Relaxed structures: AgInTe2

Films of AgInTe2 with (010) faces were cut to different thicknesses. Each has the bulk's composition, and bare surfaces. Indices refer to the conventional cell of the ordered crystal (Pna21). On the hexagonal axes of the simpler crystal in which Ag and In aren't told apart, (010) is of the type {11-20}. The in-plane lattice was held at the bulk's, and all atoms relaxed.

AgInTe2 (Pna21), relaxed in r2SCAN+D3(BJ)-ATM:
{"group": "Pna2_1", "cell": {"a": 7.852, "b": 9.138, "c": 7.499}, "sites": [["Ag", "4a", 0.0913, 0.1236, 0.9995], ["In", "4a", 0.078, 0.6261, 0.0038], ["Te", "4a", 0.0776, 0.6294, 0.6286], ["Te", "4a", 0.0847, 0.1208, 0.6288]]}

The (010) surface of AgInTe2 (Pna21), 4.5 Å film, relaxed in HSE06:
8
Lattice="7.5342 0 0 0 7.8986 0 0 0 15.3844" pbc="T T F"
Te 6.517 4.634 6.068
Te 2.603 7.228 6.643
In 4.088 4.954 7.151
Ag 7.43 6.761 7.521
Ag 7.43 2.812 7.863
In 4.088 1.005 8.233
Te 2.603 3.279 8.741
Te 6.517 0.685 9.317

The (010) surface of AgInTe2 (Pna21), 4.5 Å film, relaxed in PBEsol:
8
Lattice="7.4457 0 0 0 7.8217 0 0 0 15.3844" pbc="T T F"
Te 6.486 4.606 6.093
Te 2.52 7.146 6.649
In 4.042 4.898 7.165
Ag 7.347 6.698 7.537
Ag 7.347 2.787 7.847
In 4.042 0.988 8.219
Te 2.52 3.235 8.735
Te 6.486 0.695 9.291

The (010) surface of AgInTe2 (Pna21), 4.5 Å film, relaxed in r2SCAN:
8
Lattice="7.5312 0 0 0 7.8934 0 0 0 15.3844" pbc="T T F"
Te 6.535 4.629 6.061
Te 2.586 7.23 6.657
In 4.098 4.962 7.153
Ag 7.411 6.741 7.535
Ag 7.411 2.795 7.849
In 4.098 1.015 8.232
Te 2.586 3.283 8.727
Te 6.535 0.682 9.323

The (010) surface of AgInTe2 (Pna21), 4.5 Å film, relaxed in r2SCAN+D3(BJ)-ATM:
8
Lattice="7.4993 0 0 0 7.8498 0 0 0 15.3844" pbc="T T F"
Te 6.509 4.586 6.049
Te 2.574 7.21 6.639
In 4.08 4.943 7.147
Ag 7.38 6.693 7.531
Ag 7.38 2.768 7.853
In 4.08 1.018 8.238
Te 2.574 3.285 8.746
Te 6.509 0.662 9.336

The (010) surface of AgInTe2 (Pna21), 9.1 Å film, relaxed in HSE06:
16
Lattice="7.5342 0 0 0 7.8986 0 0 0 19.9146" pbc="T T F"
Te 6.503 4.234 6.08
Te 2.735 7.138 6.565
In 4.118 4.814 7.141
Ag 0.082 6.471 7.163
Ag 7.377 3.403 8.586
Te 6.53 0.623 8.712
In 3.697 0.569 8.839
Te 2.701 3.224 8.923
Te 6.468 4.675 10.992
In 7.464 7.33 11.075
Te 2.763 7.276 11.203
Ag 3.61 4.496 11.329
Ag 3.849 1.428 12.752
In 0.351 3.084 12.774
Te 6.502 0.761 13.349
Te 2.736 3.664 13.834

The (010) surface of AgInTe2 (Pna21), 9.1 Å film, relaxed in PBEsol:
16
Lattice="7.4457 0 0 0 7.8217 0 0 0 19.9146" pbc="T T F"
Te 6.457 4.163 6.109
Te 2.633 7.032 6.675
In 4.096 4.757 7.227
Ag 0.068 6.296 7.347
Te 6.498 0.667 8.643
Ag 7.288 3.425 8.61
In 3.679 0.546 8.911
Te 2.626 3.183 8.986
Te 6.349 4.638 10.929
In 7.402 7.275 11.004
Ag 3.565 4.397 11.304
Te 2.775 7.155 11.271
Ag 3.791 1.526 12.567
In 0.373 3.064 12.688
Te 6.356 0.79 13.24
Te 2.734 3.659 13.805

The (010) surface of AgInTe2 (Pna21), 9.1 Å film, relaxed in r2SCAN:
16
Lattice="7.5312 0 0 0 7.8934 0 0 0 19.9146" pbc="T T F"
Te 6.507 4.207 6.057
Te 2.699 7.102 6.609
In 4.134 4.799 7.157
Ag 0.076 6.372 7.283
Ag 7.361 3.481 8.593
Te 6.552 0.649 8.677
In 3.716 0.548 8.866
Te 2.684 3.205 8.927
Te 6.449 4.688 10.988
In 7.482 7.345 11.048
Te 2.786 7.244 11.238
Ag 3.596 4.412 11.322
Ag 3.842 1.522 12.632
In 0.368 3.095 12.758
Te 6.464 0.792 13.306
Te 2.742 3.687 13.858

The (010) surface of AgInTe2 (Pna21), 9.1 Å film, relaxed in r2SCAN+D3(BJ)-ATM:
16
Lattice="7.4993 0 0 0 7.8498 0 0 0 19.9146" pbc="T T F"
Te 6.485 4.159 6.053
Te 2.682 7.066 6.617
In 4.125 4.772 7.162
Ag 0.072 6.313 7.31
Ag 7.327 3.462 8.6
Te 6.526 0.647 8.676
In 3.7 0.545 8.872
Te 2.668 3.192 8.932
Te 6.418 4.658 10.982
In 7.449 7.305 11.043
Te 2.777 7.203 11.239
Ag 3.578 4.388 11.315
Ag 3.822 1.537 12.604
In 0.376 3.078 12.752
Te 6.432 0.784 13.298
Te 2.736 3.691 13.861

The (010) surface of AgInTe2 (Pna21), 13.6 Å film, relaxed in HSE06:
24
Lattice="7.5342 0 0 0 7.8986 0 0 0 24.4448" pbc="T T F"
Te 6.544 4.335 6.055
Te 2.752 7.215 6.529
In 4.136 4.889 7.072
Ag 0.103 6.564 7.183
Ag 7.382 3.459 8.545
In 3.718 0.645 8.799
Te 6.547 0.687 8.768
Te 2.699 3.276 8.801
Ag 3.729 4.712 11.017
Te 6.551 4.691 10.991
Te 2.756 7.341 11.14
In 7.464 7.36 11.119
Te 2.756 3.391 13.305
In 7.464 3.411 13.325
Ag 3.729 0.763 13.428
Te 6.551 0.741 13.454
In 3.718 4.594 15.646
Te 2.699 7.226 15.644
Te 6.547 4.636 15.677
Ag 7.382 7.408 15.9
Ag 0.103 2.614 17.262
In 4.136 0.939 17.373
Te 2.752 3.266 17.916
Te 6.544 0.386 18.39

The (010) surface of AgInTe2 (Pna21), 13.6 Å film, relaxed in PBEsol:
24
Lattice="7.4457 0 0 0 7.8217 0 0 0 24.4448" pbc="T T F"
Te 6.486 4.293 6.123
Te 2.635 7.121 6.669
In 4.099 4.848 7.201
Ag 0.077 6.406 7.419
Ag 7.289 3.49 8.593
Te 6.518 0.737 8.784
In 3.694 0.634 8.888
Te 2.616 3.238 8.885
Te 6.454 4.645 10.971
Ag 3.695 4.678 10.972
In 7.401 7.301 11.132
Te 2.776 7.245 11.236
Te 2.776 3.334 13.209
In 7.401 3.39 13.313
Te 6.454 0.734 13.474
Ag 3.695 0.767 13.473
In 3.694 4.544 15.557
Te 2.616 7.149 15.56
Te 6.518 4.648 15.66
Ag 7.289 7.401 15.851
Ag 0.077 2.495 17.026
In 4.099 0.937 17.243
Te 2.635 3.21 17.776
Te 6.486 0.383 18.322

The (010) surface of AgInTe2 (Pna21), 13.6 Å film, relaxed in r2SCAN:
24
Lattice="7.5312 0 0 0 7.8934 0 0 0 24.4448" pbc="T T F"
Te 6.542 4.322 6.035
Te 2.707 7.188 6.58
In 4.144 4.882 7.096
Ag 0.089 6.472 7.317
Ag 7.369 3.547 8.548
In 3.733 0.637 8.825
Te 6.569 0.72 8.76
Te 2.678 3.265 8.805
Ag 3.728 4.71 10.973
Te 6.54 4.697 10.988
In 7.479 7.368 11.114
Te 2.78 7.328 11.18
Te 2.78 3.381 13.265
In 7.479 3.422 13.331
Ag 3.728 0.764 13.472
Te 6.54 0.75 13.457
In 3.733 4.584 15.619
Te 2.678 7.211 15.64
Te 6.569 4.667 15.685
Ag 7.369 7.493 15.897
Ag 0.089 2.525 17.128
In 4.144 0.936 17.349
Te 2.707 3.241 17.865
Te 6.542 0.375 18.41

The (010) surface of AgInTe2 (Pna21), 13.6 Å film, relaxed in r2SCAN+D3(BJ)-ATM:
24
Lattice="7.4993 0 0 0 7.8498 0 0 0 24.4448" pbc="T T F"
Te 6.519 4.279 6.043
Te 2.69 7.155 6.6
In 4.134 4.857 7.111
Ag 0.084 6.417 7.355
Ag 7.335 3.531 8.564
In 3.717 0.636 8.843
Te 6.544 0.721 8.773
Te 2.662 3.252 8.82
Ag 3.715 4.689 10.972
Te 6.51 4.672 10.99
In 7.449 7.332 11.12
Te 2.77 7.291 11.192
Te 2.77 3.366 13.253
In 7.449 3.407 13.325
Te 6.51 0.748 13.454
Ag 3.715 0.764 13.473
In 3.717 4.561 15.602
Te 2.662 7.177 15.625
Te 6.544 4.646 15.672
Ag 7.335 7.455 15.881
Ag 0.084 2.492 17.09
In 4.134 0.932 17.333
Te 2.69 3.23 17.845
Te 6.519 0.354 18.402
